Relaxed point defects in Se3In4Te (P3m1)

Each is one defect in a periodic cell, named by the atoms that it adds and removes. Nearby atoms may have rearranged, and its site needn't be the most stable one. Unless it was free, the lattice is the bulk crystal's, which may come from another functional.

One interstitial Se atom (In28Se22Te7, charge -1, atomic moments summing to 0.6 μB), loosely relaxed in r2SCAN+rVV10:
57
Lattice="8.2178 7.1168 0 -2.0544 10.6752 0 0 0 16.914" pbc="T T T"
In 2.074 10.538 1.086
In 2.053 3.417 1.17
In 0.069 6.983 1.178
In 4.113 6.988 1.169
In 6.14 10.551 1.2
In 4.157 14.116 1.153
In 6.17 17.679 1.159
In 2.055 3.439 3.945
In 2.053 10.491 3.852
In 4.141 14.115 3.935
In 6.134 17.682 3.946
In 0.052 6.982 3.959
In 4.113 6.984 3.953
In 6.155 10.556 3.97
Se 2.075 12.852 5.037
Se -0.012 9.382 5.119
Se 4.092 9.363 5.145
Se 0.007 2.264 5.157
Se 2.098 5.795 5.202
Se 6.158 5.796 5.18
Se 6.201 12.944 5.156
Se 6.15 8.334 8.041
Se 1.846 8.711 7.976
Se 0.221 4.894 8.14
Se 4.454 11.823 8.149
Se 2.016 14.145 8.129
Se 6.108 15.382 8.242
Se -0.568 11.902 8.383
In 1.923 11.301 9.008
In 6.475 10.654 9.292
In 0.108 7.263 9.354
In 3.937 8.393 9.536
In 4.193 14.119 9.524
In 1.984 3.626 9.639
In 7.826 6.977 9.553
Se 4.058 5.982 10.484
In 2.118 10.762 11.781
In 0.137 7.045 12.134
In 6.334 10.595 12.079
In 8.062 6.993 12.3
In 4.131 14.205 12.277
In 2.001 3.492 12.391
In 4.126 6.918 12.857
Te 0.143 9.522 13.415
Te 4.107 9.596 13.509
Te 6.276 12.966 13.605
Te 2.095 12.919 13.675
Te -0.065 2.23 13.81
Te 1.885 5.8 13.997
Te 6.305 5.71 14.064
Se 2.085 8.168 16.8
Se -0.004 11.735 16.829
Se 4.136 11.756 16.831
Se -0.026 4.598 16.904
Se 4.114 4.603 16.88
Se 6.148 8.191 16.869
Se 6.242 15.292 16.875

In in place of one Te atom (In29Se21Te6, charge +1), relaxed in r2SCAN+rVV10:
56
Lattice="8.2178 7.1168 0 -2.0544 10.6752 0 0 0 16.914" pbc="T T T"
Se 6.133 15.477 0.001
Se -0.03 4.796 0.129
Se 6.129 8.353 0.126
Se -0.039 11.912 0.083
In 2.088 10.684 1.233
In 4.081 14.277 1.224
In 2.074 3.62 1.327
In 4.013 7.119 1.265
In 8.193 7.114 1.326
In -0.031 7.24 1.277
In 6.094 10.751 1.345
In 2.021 10.714 4.032
In 4.079 14.271 4.011
In 2.033 3.596 4.104
In 8.19 7.141 4.103
In -0.028 7.156 4.066
In 4.07 7.154 4.057
In 6.121 10.722 4.117
Se -0.028 2.403 5.285
Se 6.121 5.949 5.251
Se 2.026 5.974 5.28
Se -0.004 9.524 5.271
Se 4.059 9.521 5.267
Se 2.054 13.074 5.25
Se 6.126 13.112 5.265
Se 0.038 4.766 8.12
Se 6.163 8.228 8.144
Se 0.085 11.797 8.116
Se 4.162 4.697 8.196
Se 2.1 8.278 8.232
Se 4.159 11.845 8.219
Se 6.198 15.403 8.187
In 2.072 3.497 9.302
In 6.248 10.613 9.307
In 0.03 7.103 9.41
In 4.142 7.056 9.428
In -1.994 10.673 9.35
In 2.112 10.653 9.437
In 4.172 14.214 9.422
In 0.072 0.454 12.107
In 1.694 3.332 12.069
In 6.5 10.415 12.099
In 4.089 6.937 12.207
In -0.072 7.191 12.192
In 2.193 10.714 12.224
In 4.17 14.248 12.206
Te 1.915 5.763 13.614
Te 6.368 6.059 13.623
Te 4.268 9.378 13.623
Te -0.028 9.654 13.624
Te 6.201 12.856 13.636
Te 1.926 13.169 13.605
In -0.076 2.447 15.062
Se 4.069 4.778 16.908
Se 2.018 8.334 16.885
Se 4.1 11.9 16.906

In in place of one Te atom (In29Se21Te6, charge +3), relaxed in r2SCAN+rVV10:
56
Lattice="8.2178 7.1168 0 -2.0544 10.6752 0 0 0 16.914" pbc="T T T"
In 4.072 7.131 1.123
In -0.005 7.188 1.126
In 2.079 10.686 1.119
In 8.201 7.107 1.236
In 4.102 14.264 1.18
In 2.098 3.608 1.265
In 6.112 10.728 1.258
In -0.003 7.106 3.933
In 4.13 7.172 3.933
In 2.01 10.717 3.938
In 2.061 3.577 4.047
In 8.195 7.141 4.013
In 6.147 10.711 4.036
In 4.101 14.259 3.966
Se 2.077 5.988 5.147
Se -0.002 9.483 5.137
Se -0.009 2.395 5.218
Se 6.133 5.956 5.181
Se 4.062 9.524 5.158
Se 2.073 13.047 5.2
Se 6.17 13.098 5.187
Se -0.002 4.771 8.239
Se 6.12 8.288 8.243
Se 0.066 11.81 8.219
Se 4.139 4.709 8.295
Se 2.066 8.289 8.286
Se 6.163 15.401 8.272
Se 4.149 11.85 8.363
In 0.011 0.027 9.33
In 2.033 3.511 9.337
In 6.24 10.63 9.439
In 0.014 7.136 9.501
In 4.092 7.079 9.509
In 2.091 10.632 9.536
In 4.14 14.232 9.543
In 2.082 3.603 12.146
In 6.168 17.731 12.146
In 4.087 7.023 12.29
In -0.06 7.16 12.284
In 6.171 10.635 12.271
In 2.114 10.705 12.315
In 4.148 14.259 12.328
Te 1.954 5.865 13.783
Te 6.24 6.016 13.814
Te 4.16 9.404 13.797
Te -0.033 9.598 13.785
Te 6.188 12.98 13.83
Te 1.983 13.119 13.779
In 0.009 2.413 14.866
Se 4.1 4.764 16.842
Se 2.045 8.334 16.774
Se 4.108 11.897 16.837
Se -0.105 11.954 16.843
Se 6.144 15.453 16.84
Se -0.003 4.671 16.88
Se 6.234 8.395 16.85

In in place of one Te atom (In29Se21Te6, charge -1), relaxed in r2SCAN+rVV10:
56
Lattice="8.2178 7.1168 0 -2.0544 10.6752 0 0 0 16.914" pbc="T T T"
Se -0.016 4.77 0.04
Se 2.026 8.291 0.007
Se 6.164 8.336 0.028
In 2.072 3.572 1.224
In 4.082 7.126 1.239
In -2.033 10.687 1.219
In 2.08 10.675 1.219
In 4.12 14.245 1.212
In -0.028 7.161 1.256
In 6.149 10.7 1.28
In 0 0.018 4.007
In 2.037 3.569 4.011
In -0.032 7.126 4.04
In 4.086 7.129 4.032
In 2.059 10.679 4.01
In 4.102 14.244 3.999
In 6.135 10.687 4.062
Se -0.008 2.382 5.232
Se 2.03 5.931 5.238
Se 6.166 5.943 5.208
Se -0.004 9.51 5.224
Se 2.049 13.066 5.204
Se 4.092 9.491 5.266
Se 6.136 13.061 5.257
Se 0.029 11.849 8.083
Se 4.107 4.756 8.162
Se 6.108 8.297 8.216
Se 4.102 11.89 8.205
Se 6.195 15.431 8.179
Se -0.051 4.706 8.278
Se 2.047 8.302 8.264
In 0.019 0.035 9.376
In 2.077 3.517 9.404
In 2.041 10.724 9.42
In 4.122 14.276 9.382
In -0.011 7.093 9.457
In 4.104 7.083 9.459
In 6.083 10.654 9.595
In 0.219 0.607 12.1
In 1.905 3.023 12.156
In 4.027 6.938 12.245
In -0.045 7.085 12.235
In 2.113 10.716 12.213
In 4.24 14.388 12.156
In 6.346 10.261 12.402
Te 1.905 5.547 13.576
Te 6.413 6.201 13.553
Te -0.034 9.544 13.603
Te 6.109 12.92 13.616
Te 2.199 13.155 13.644
Te 3.955 9.316 13.724
In -0.048 2.533 14.652
Se 4.113 4.764 16.907
Se 0.021 11.878 16.894
Se 4.131 11.865 16.909
Se 6.155 15.447 16.892

In in place of one Te atom (In29Se21Te6, charge -3), loosely relaxed in r2SCAN+rVV10:
56
Lattice="8.2178 7.1168 0 -2.0544 10.6752 0 0 0 16.914" pbc="T T T"
Se 4.104 4.777 0.022
Se 2.018 8.331 0.016
Se 4.126 11.894 0.015
In -0.004 0.034 1.193
In 2.057 3.578 1.207
In -0.013 7.116 1.223
In 4.121 7.198 1.209
In 2.044 10.725 1.219
In 6.186 10.71 1.21
In 4.112 14.272 1.235
In 2.026 3.563 4.003
In -0.031 7.127 4.023
In 4.075 7.103 4.016
In 8.209 7.13 3.995
In 2.059 10.676 4.022
In 6.143 10.66 4.013
In 4.096 14.237 4.03
Se -0.011 2.375 5.23
Se 2.013 5.919 5.249
Se 6.167 5.946 5.227
Se -0.019 9.518 5.234
Se 6.142 13.034 5.241
Se 2.031 13.069 5.235
Se 4.108 9.481 5.258
Se 0.012 4.706 8.204
Se 4.123 4.771 8.25
Se 6.199 8.308 8.192
Se -0.004 11.849 8.196
Se 4.1 11.864 8.197
Se 6.206 15.404 8.214
Se 2.067 8.289 8.251
In 2.044 10.699 9.437
In 4.142 14.236 9.411
In 2.065 3.538 9.55
In 0.012 7.049 9.455
In 4.181 7.157 9.464
In -2.038 10.672 9.558
In 6.161 10.675 9.558
In 0.006 7.057 12.235
In 4.137 7.183 12.247
In 2.038 10.699 12.219
In 4.149 14.277 12.178
In -0.027 0.519 12.361
In 1.67 3.28 12.356
In 6.522 10.391 12.386
Te 2.114 5.87 13.613
Te -0.056 9.481 13.578
Te 2.078 13.1 13.616
Te 6.201 5.951 13.659
Te 4.074 9.551 13.71
Te 6.137 13.023 13.653
In 0.004 2.473 14.569
Se 0.012 4.752 16.842
Se 6.198 8.357 16.833
Se -0.019 11.892 16.85
Se 6.156 15.45 16.908

In in place of one Te atom (In29Se21Te6, charge +2, atomic moments summing to 0.6 μB), relaxed in r2SCAN+rVV10:
56
Lattice="8.2178 7.1168 0 -2.0544 10.6752 0 0 0 16.914" pbc="T T T"
Se 6.172 8.372 0.045
Se -0.072 11.931 0.031
Se -0.025 4.733 0.07
In 4.029 7.125 1.204
In -0.023 7.225 1.204
In 2.084 10.687 1.19
In 4.087 14.272 1.215
In 2.082 3.613 1.316
In 8.188 7.113 1.301
In 6.09 10.738 1.319
In -0.02 7.131 4.003
In 4.092 7.167 4.007
In 2.009 10.714 3.997
In 4.081 14.268 4.003
In 2.041 3.586 4.096
In 8.183 7.143 4.078
In 6.126 10.718 4.096
Se 2.043 5.984 5.227
Se 6.116 5.955 5.235
Se -0.011 9.502 5.215
Se 4.054 9.522 5.232
Se 2.061 13.057 5.241
Se 6.144 13.111 5.237
Se -0.026 2.401 5.273
Se 4.155 4.71 8.218
Se 0.021 4.775 8.176
Se 2.088 8.287 8.242
Se 6.144 8.257 8.192
Se 0.086 11.797 8.16
Se 6.188 15.407 8.218
Se 4.157 11.849 8.263
In 2.062 3.505 9.286
In -2.013 10.691 9.328
In 6.241 10.628 9.355
In 0.03 7.132 9.451
In 4.11 7.064 9.46
In 2.12 10.642 9.482
In 4.156 14.224 9.454
In 0.048 0.334 12.133
In 1.854 3.414 12.087
In 4.091 6.952 12.238
In -0.067 7.18 12.231
In 6.402 10.457 12.179
In 4.17 14.244 12.234
In 2.178 10.703 12.268
Te 1.93 5.785 13.669
Te 6.335 6.029 13.677
Te 4.229 9.369 13.696
Te -0.036 9.64 13.674
Te 6.196 12.89 13.697
Te 1.962 13.15 13.672
In -0.036 2.442 15.003
Se 2.027 8.34 16.832
Se 4.076 4.77 16.891
Se 4.101 11.903 16.882
Se 6.128 15.471 16.889

In in place of one Se atom (In29Se20Te7, charge +1), relaxed in r2SCAN+rVV10:
56
Lattice="8.2178 7.1168 0 -2.0544 10.6752 0 0 0 16.914" pbc="T T T"
Se 4.005 4.49 0.044
Se 6.076 8.26 0.001
Se 6.276 15.693 0.071
In 2.234 10.601 0.989
In 1.756 3.291 1.168
In 4.099 6.897 1.218
In 0.034 7.165 1.201
In 6.192 10.656 1.22
In 4.199 14.298 1.19
In 0.037 0.364 1.253
In 2.103 10.674 3.816
In 2.029 3.524 3.977
In 0.03 7.107 3.978
In 4.139 7.068 3.986
In 6.207 10.663 4.005
In 4.18 14.255 3.969
In 0.052 0.077 4.057
Se 0.086 9.521 5.13
Se 4.109 9.473 5.129
Se 2.095 13.021 5.088
Se 2.076 5.899 5.193
Se 6.223 5.937 5.207
Se 6.201 13.047 5.209
Se 0.005 2.407 5.319
Se 4.064 4.746 8.305
Se -0.038 4.771 8.329
Se 2.018 8.3 8.302
Se 6.117 8.319 8.316
Se -0.043 11.86 8.302
Se 4.083 11.864 8.303
Se 6.115 15.432 8.338
In 2.016 3.555 9.513
In -0.031 7.147 9.53
In 4.074 7.119 9.532
In 8.176 7.137 9.534
In 2.023 10.679 9.496
In 6.138 10.684 9.54
In 4.05 14.227 9.516
In 1.973 3.586 12.289
In -0.039 7.067 12.317
In 4.061 7.127 12.309
In 8.141 7.15 12.315
In 2.035 10.676 12.27
In 6.095 10.712 12.329
In 4.129 14.297 12.305
Te -0.031 2.38 13.841
Te 2.02 5.937 13.812
Te 6.11 5.945 13.831
Te -0.038 9.547 13.808
Te 4.063 9.504 13.804
Te 1.981 13.045 13.79
Te 6.12 13.081 13.834
In 0.37 11.684 16.077
Se -0.053 4.795 16.871
Se 2.16 8.146 16.858
Se 4.3 11.945 16.858

In in place of one Se atom (In29Se20Te7, charge +3), relaxed in r2SCAN+rVV10:
56
Lattice="8.2178 7.1168 0 -2.0544 10.6752 0 0 0 16.914" pbc="T T T"
In 4.074 7.101 1.136
In 0.006 7.143 1.199
In 6.197 10.665 1.185
In 4.1 14.224 1.185
In 2.053 3.687 1.308
In 2.197 10.614 1.261
In 8.035 7.012 1.36
In 4.092 7.118 3.928
In -0.02 7.103 3.984
In 6.152 10.71 3.973
In 4.133 14.233 3.973
In 2.056 3.519 4.128
In 2.011 10.707 4.079
In 0.032 0.037 4.156
Se 4.102 9.483 5.145
Se 2.061 5.943 5.179
Se 6.137 5.94 5.166
Se 2.093 13.059 5.249
Se 6.162 13.055 5.218
Se -0.037 2.41 5.27
Se 0.013 9.463 5.251
Se 4.115 4.745 8.257
Se 0.008 4.764 8.293
Se 2.049 8.292 8.279
Se 6.153 8.315 8.266
Se 4.126 11.844 8.301
Se 0.004 11.856 8.265
Se 6.148 15.416 8.289
In -0.002 0.009 9.465
In 2.071 3.554 9.463
In -0.005 7.142 9.49
In 4.113 7.11 9.481
In 2.054 10.665 9.476
In 6.2 10.665 9.486
In 4.09 14.221 9.474
In 2.072 3.602 12.238
In 8.186 7.114 12.245
In -0.01 7.014 12.288
In 4.111 7.12 12.255
In 2.074 10.663 12.252
In 6.064 10.748 12.286
In 4.206 14.314 12.27
Te 0.032 2.376 13.762
Te 2.071 5.943 13.787
Te 6.159 5.956 13.796
Te -0.005 9.528 13.784
Te 4.107 9.477 13.784
Te 2.052 13.043 13.769
Te 6.153 13.062 13.852
In 0.019 11.91 15.741
Se 4.076 4.689 16.844
Se 2.023 8.335 16.823
Se 4.115 11.866 16.85
Se 0.042 4.732 16.868
Se 6.2 8.276 16.87
Se 6.176 15.461 16.876

In in place of one Se atom (In29Se20Te7, charge -1), relaxed in r2SCAN+rVV10:
56
Lattice="8.2178 7.1168 0 -2.0544 10.6752 0 0 0 16.914" pbc="T T T"
Se 2.068 8.111 -0.001
In 2.116 3.647 0.937
In 8.109 7.079 0.951
In 2.085 10.597 0.978
In 6.211 10.691 1.238
In 4.09 14.139 1.236
In 4.11 7.126 1.331
In -0.059 7.168 1.252
In 2.065 3.589 3.786
In 8.175 7.085 3.791
In 2.087 10.647 3.819
In -0.017 7.151 4.03
In 6.165 10.675 4.015
In 4.085 14.208 4.019
In 4.101 7.12 4.094
Se 0.047 2.345 5.081
Se -0.011 9.559 5.133
Se 2.004 13.012 5.129
Se 2.023 5.902 5.219
Se 6.188 5.914 5.222
Se 4.106 9.514 5.251
Se 6.16 13.046 5.253
Se 4.103 4.731 8.304
Se 0.01 4.752 8.332
Se 2.042 8.314 8.305
Se 6.178 8.307 8.292
Se 0.002 11.864 8.278
Se 4.108 11.862 8.323
Se 6.16 15.421 8.338
In 0.021 0.017 9.529
In 2.063 3.539 9.536
In 4.115 7.119 9.496
In 2.043 10.686 9.529
In 6.172 10.668 9.532
In 4.102 14.232 9.546
In 0.007 7.126 9.551
In 0.022 0.024 12.311
In 2.059 3.55 12.318
In -0.002 7.12 12.332
In 4.107 7.119 12.273
In 2.047 10.701 12.314
In 6.166 10.68 12.311
In 4.116 14.239 12.325
Te 0.013 2.377 13.843
Te 2.071 5.93 13.784
Te 6.178 5.957 13.769
Te 0.01 9.515 13.841
Te 4.105 9.487 13.767
Te 6.166 13.041 13.797
Te 2.056 13.056 13.847
In -0.028 11.861 16.686
Se -0.063 4.871 16.906
Se 4.276 4.876 16.902
Se 5.984 8.375 16.898
Se 4.217 11.819 16.868
Se 6.072 15.288 16.872

In in place of one Se atom (In29Se20Te7, charge +2, atomic moments summing to 0.5 μB), relaxed in r2SCAN+rVV10:
56
Lattice="8.2178 7.1168 0 -2.0544 10.6752 0 0 0 16.914" pbc="T T T"
Se 6.233 15.596 0.027
In 2.171 10.644 1.067
In 1.897 3.463 1.247
In 4.087 6.992 1.176
In 0.026 7.156 1.195
In 6.186 10.664 1.192
In 4.158 14.27 1.178
In -0.023 0.181 1.286
In 2.064 10.688 3.899
In 0.014 7.102 3.974
In 4.121 7.092 3.954
In 6.18 10.689 3.979
In 4.169 14.237 3.961
In 0.056 0.054 4.101
In 2.052 3.51 4.076
Se 4.103 9.48 5.123
Se 2.075 5.917 5.186
Se 6.191 5.937 5.171
Se 0.07 9.495 5.175
Se 2.108 13.023 5.161
Se 6.191 13.05 5.211
Se -0.02 2.403 5.294
Se 4.073 4.745 8.301
Se -0.036 4.766 8.328
Se 2.02 8.297 8.297
Se 6.117 8.322 8.313
Se -0.04 11.864 8.297
Se 4.104 11.856 8.328
Se 6.112 15.437 8.334
In 2.024 3.558 9.507
In -0.035 7.149 9.513
In 4.075 7.116 9.524
In 8.178 7.143 9.527
In 2.023 10.677 9.485
In 4.056 14.228 9.516
In 6.16 10.672 9.553
In 2.005 3.58 12.286
In -0.025 7.018 12.306
In 4.08 7.115 12.3
In 8.151 7.143 12.31
In 2.06 10.666 12.258
In 4.173 14.299 12.31
In 6.11 10.708 12.356
Te 2.042 5.931 13.814
Te 6.127 5.944 13.837
Te -0.019 9.526 13.791
Te 4.08 9.485 13.807
Te 2.014 13.035 13.787
Te 0.02 2.361 13.868
Te 6.142 13.068 13.865
In 0.241 11.732 15.933
Se 2.098 8.234 16.833
Se 4.216 11.917 16.836
Se 4.028 4.578 16.91
Se -0.009 4.765 16.872
Se 6.129 8.273 16.891

Te in place of one In atom (In27Se21Te8, charge +1), relaxed in r2SCAN+rVV10:
56
Lattice="8.2178 7.1168 0 -2.0544 10.6752 0 0 0 16.914" pbc="T T T"
Se 0.005 4.754 0.007
Se 2.062 8.311 0.01
Se 6.171 8.315 0.001
In 0.011 0.01 1.227
In 2.068 3.561 1.217
In 0.001 7.131 1.227
In 4.124 7.127 1.229
In 2.065 10.69 1.228
In 6.163 10.684 1.229
In 4.122 14.233 1.219
In 2.057 3.567 4.007
In -0.014 7.119 4.015
In 4.096 7.127 4.016
In 8.212 7.123 4.013
In 2.046 10.683 4.016
In 6.155 10.685 4.017
In 4.097 14.236 4.009
Se 0.003 2.382 5.216
Se 2.047 5.936 5.223
Se 6.157 5.935 5.217
Se -0.005 9.492 5.225
Se 4.104 9.497 5.229
Se 2.05 13.053 5.232
Se 6.153 13.056 5.233
Se 0 4.745 8.208
Se 4.102 4.73 8.201
Se 2.051 8.3 8.206
Se 6.139 8.31 8.188
Se -0.019 11.83 8.234
Se 4.098 11.854 8.23
Se 6.158 15.404 8.216
In 2.05 3.536 9.398
In 0.005 7.117 9.416
In 4.109 7.102 9.393
In 2.047 10.66 9.428
In 6.171 10.667 9.408
In 4.104 14.232 9.417
In 8.167 7.101 9.453
In 2.109 3.521 12.175
In 0.007 7.097 12.196
In 4.069 7.146 12.172
In 2.09 10.682 12.207
In 6.162 10.697 12.19
In 4.099 14.212 12.199
Te -2.053 10.67 12.538
Te 2.056 5.887 13.693
Te 4.151 9.482 13.707
Te 2.072 13.03 13.732
Te 6.161 13.072 13.706
Te 6.002 5.881 13.838
Te 0.022 2.599 13.87
Te 0.24 9.365 13.884
Se 4.122 4.758 16.905
Se 0.006 11.866 16.907
Se 4.114 11.865 16.901
Se 6.165 15.433 16.907

Te in place of one In atom (In27Se21Te8, charge +3), relaxed in r2SCAN+rVV10:
56
Lattice="8.2178 7.1168 0 -2.0544 10.6752 0 0 0 16.914" pbc="T T T"
In -2.013 10.677 1.149
In 2.092 3.554 1.202
In 0.036 7.11 1.205
In 4.135 7.117 1.218
In 2.086 10.677 1.213
In 6.194 10.67 1.214
In 4.157 14.234 1.215
In -2.032 10.682 3.909
In 2.101 3.573 4.008
In 0.008 7.087 4.008
In 4.102 7.139 4.018
In 2.058 10.702 4.001
In 6.164 10.66 4.002
In 4.152 14.239 4.005
Se 0.031 2.343 5.196
Se 2.071 5.931 5.24
Se 6.215 5.969 5.202
Se -0.016 9.497 5.197
Se 4.101 9.508 5.217
Se 6.182 13.021 5.219
Se 2.101 13.07 5.216
In 8.207 7.116 8.067
Se 5.999 8.413 8.15
Se 0.152 11.953 8.127
Se 6.136 15.234 8.139
Se 4.061 4.713 8.282
Se -0.024 4.773 8.264
Se 2.08 8.283 8.26
Se 4.097 11.87 8.378
In 1.975 3.568 9.497
In 4.12 7.058 9.484
In 0.033 7.155 9.473
In 2.04 10.617 9.494
In 6.201 10.705 9.523
In 4.052 14.272 9.525
In 2.02 3.54 12.284
In -0.038 7.109 12.256
In 4.082 7.147 12.269
In 2.02 10.717 12.271
In 6.082 10.662 12.302
In 4.113 14.227 12.305
Te 8.161 7.109 12.62
Te 2.037 5.934 13.772
Te 4.037 9.479 13.816
Te 6.173 13.035 13.812
Te 2.035 13.075 13.799
Te 0.056 9.452 13.94
Te -0.048 2.426 13.984
Te 6.071 5.91 13.999
Se 0.03 4.718 16.87
Se 4.162 4.757 16.879
Se 2.071 8.306 16.884
Se 6.176 8.302 16.893
Se 0.043 11.868 16.872
Se 4.138 11.861 16.905
Se 6.201 15.409 16.879

Te in place of one In atom (In27Se21Te8, charge -1), relaxed in r2SCAN+rVV10:
56
Lattice="8.2178 7.1168 0 -2.0544 10.6752 0 0 0 16.914" pbc="T T T"
Se 4.143 4.778 -0.002
Se 2.087 8.297 0.032
Se 0.034 11.9 0.026
Se 6.16 15.427 0.012
In 0.019 0.015 1.198
In 2.077 3.609 1.219
In 2.083 10.679 1.215
In 6.199 10.684 1.159
In 4.117 14.234 1.224
In 0.017 7.142 1.253
In 4.125 7.127 1.268
In 6.167 10.668 3.944
In 0.011 0.02 3.982
In 2.074 3.605 4.014
In 4.103 7.125 4.043
In 0.005 7.153 4.039
In 2.039 10.709 3.994
In 4.109 14.227 4.008
Se 0.01 2.397 5.195
Se 6.187 5.933 5.221
Se -0.005 9.534 5.247
Se 4.099 9.53 5.189
Se 6.165 13.01 5.19
Se 2.06 13.066 5.242
Se 2.051 5.954 5.28
Se 5.898 8.388 7.973
Se 6.076 15.115 8.001
Se -0.058 11.82 8.198
Se 3.953 4.633 8.335
Se 1.875 8.283 8.295
Se -0.112 4.718 8.417
Se 3.971 11.682 8.448
In 7.928 6.937 8.707
In 3.995 7.096 9.373
In 4.026 14.136 9.439
In 1.885 3.429 9.633
In -0.136 7.136 9.639
In 6.114 10.531 9.637
In 1.845 10.576 9.686
Te -1.74 10.8 11.342
In 4.255 7.194 12.123
In 4.273 14.307 12.179
In 1.947 3.439 12.425
In 0.068 7.36 12.441
In 6.372 10.528 12.432
In 1.941 10.671 12.503
Te 6.719 6.258 13.21
Te 2.243 5.961 13.621
Te 6.23 13.05 13.72
Te 2.212 13.204 13.735
Te 4.154 9.461 13.756
Te 0.079 2.412 14.155
Te 0.044 9.531 14.152
Se 0.032 4.809 16.902
Se 6.162 8.282 16.906
Se 4.122 11.87 16.892

Te in place of one In atom (In27Se21Te8, charge -3), loosely relaxed in r2SCAN+rVV10:
56
Lattice="8.2178 7.1168 0 -2.0544 10.6752 0 0 0 16.914" pbc="T T T"
Se 6.147 8.3 0.008
Se 0.011 11.896 0.013
Se 6.188 15.419 0.019
In 0.014 0.014 1.195
In 2.05 3.611 1.222
In 0.032 7.084 1.222
In 4.07 7.105 1.205
In 2.057 10.651 1.169
In 6.198 10.698 1.162
In 4.084 14.259 1.154
In 2.042 10.692 3.948
In 6.157 10.691 3.945
In 4.103 14.245 3.934
In 2.006 3.586 4.003
In 0.021 7.146 4.008
In 4.082 7.113 3.99
In 8.211 7.136 3.984
Se -0.042 2.381 5.225
Se 6.16 5.925 5.188
Se 0.004 9.534 5.218
Se 4.09 9.523 5.167
Se 6.149 13.048 5.173
Se 2.064 13.071 5.158
Se 2.053 5.941 5.273
Se 5.986 8.393 7.962
Se 0.127 11.925 8.042
Se 6.168 15.251 7.993
Se 2.058 8.285 8.33
Se 4.062 4.687 8.397
Se -0.008 4.765 8.371
Se 4.095 11.861 8.517
In 8.177 7.114 8.82
In 4.198 7.116 9.55
In 1.977 3.434 9.615
In -0.058 7.201 9.568
In 1.947 10.65 9.582
In 6.211 10.554 9.56
In 4.18 14.342 9.583
Te 7.867 7.123 11.419
In 4.537 7.028 12.325
In 6.389 10.38 12.335
In 1.89 3.376 12.414
In -0.018 7.357 12.365
In 1.851 10.625 12.371
In 4.314 14.561 12.356
Te 2.143 5.953 13.486
Te 6.222 12.953 13.62
Te 2.179 13.1 13.61
Te 4.097 9.466 13.653
Te -0.003 9.523 14.066
Te 0.037 2.366 14.192
Te 6.174 5.881 14.28
Se 4.075 4.75 16.846
Se 0.011 4.76 16.829
Se 2.054 8.29 16.856
Se 4.109 11.865 16.885

Te in place of one In atom (In27Se21Te8, charge +2, atomic moments summing to 0.6 μB), relaxed in r2SCAN+rVV10:
56
Lattice="8.2178 7.1168 0 -2.0544 10.6752 0 0 0 16.914" pbc="T T T"
In 2.09 3.562 1.167
In 0.019 7.107 1.182
In 4.12 7.143 1.189
In -2.031 10.687 1.2
In 2.072 10.687 1.197
In 6.171 10.691 1.211
In 4.144 14.235 1.194
In 0.003 0.015 3.979
In 2.069 3.583 3.967
In -0.005 7.113 3.974
In 4.098 7.139 3.982
In 2.055 10.682 3.984
In 6.158 10.698 3.995
In 4.104 14.25 3.983
Se 0.017 2.393 5.175
Se 2.057 5.943 5.193
Se 6.16 5.952 5.182
Se 0.002 9.487 5.184
Se 4.115 9.503 5.208
Se 2.053 13.058 5.191
Se 6.16 13.071 5.203
Se 0.006 4.741 8.225
Se 4.128 4.742 8.249
Se 0.064 11.89 8.2
Se 2.09 8.282 8.257
Se 6.139 8.316 8.279
Se 4.134 11.899 8.254
Se 6.169 15.394 8.285
In -2.005 10.702 9.28
In 2.063 3.575 9.433
In 2.098 10.667 9.417
In 0.041 7.097 9.45
In 4.118 7.078 9.501
In 6.181 10.707 9.459
In 4.095 14.244 9.514
In 2.086 3.545 12.215
In -0.03 7.036 12.224
In 2.086 10.712 12.19
In 6.064 10.695 12.236
In 4.058 7.095 12.291
In 4.08 14.215 12.31
Te 8.126 7.061 12.464
Te -0.028 2.432 13.807
Te 2.005 5.886 13.786
Te 0.1 9.437 13.785
Te 4.068 9.471 13.772
Te 2.019 13.014 13.782
Te 6.154 13.035 13.794
Te 5.986 5.849 14.019
Se 4.161 4.774 16.849
Se 0.014 4.722 16.863
Se 2.052 8.317 16.864
Se 6.179 8.325 16.899
Se 0.016 11.862 16.872
Se 4.121 11.867 16.879
Se 6.188 15.43 16.883

Te in place of one In atom (In27Se21Te8, charge -2, atomic moments summing to 0.5 μB), loosely relaxed in r2SCAN+rVV10:
56
Lattice="8.2178 7.1168 0 -2.0544 10.6752 0 0 0 16.914" pbc="T T T"
Se 6.156 8.309 0.013
Se 0.023 11.885 0.012
Se 6.193 15.409 0.017
In 2.06 3.59 1.215
In 0.047 7.11 1.215
In 4.091 7.119 1.217
In -2.037 10.684 1.192
In 2.073 10.654 1.178
In 6.186 10.699 1.179
In 4.1 14.248 1.175
In -0.003 0.01 3.979
In 2.05 3.582 4.001
In 0.023 7.122 4.003
In 4.098 7.122 4.003
In 2.049 10.685 3.959
In 6.154 10.678 3.962
In 4.112 14.24 3.958
Se -0.01 2.382 5.2
Se 6.17 5.928 5.198
Se 0.003 9.507 5.203
Se 4.091 9.519 5.19
Se 6.162 13.038 5.179
Se 2.074 13.058 5.18
Se 2.063 5.938 5.259
Se 5.996 8.395 7.976
Se 0.108 11.917 8.066
Se 6.16 15.271 8.068
Se 2.046 8.296 8.325
Se 4.078 4.691 8.36
Se 0.004 4.77 8.351
Se 4.081 11.875 8.466
In 8.172 7.125 8.901
In 4.173 7.119 9.498
In 6.193 10.591 9.523
In 2.003 3.459 9.574
In -0.042 7.178 9.576
In 1.961 10.664 9.573
In 4.156 14.316 9.583
Te 7.807 7.31 11.552
In 4.405 7.037 12.277
In 6.332 10.455 12.296
In 1.942 3.413 12.369
In -0.014 7.322 12.376
In 1.868 10.615 12.363
In 4.234 14.403 12.37
Te 2.111 5.929 13.572
Te 4.101 9.462 13.648
Te 6.223 12.95 13.679
Te 2.138 13.066 13.692
Te 0.037 2.312 14.05
Te 0.007 9.507 14.041
Te 6.221 5.912 14.084
Se 0.018 4.765 16.869
Se 4.094 4.756 16.878
Se 2.075 8.293 16.859
Se 4.115 11.867 16.879
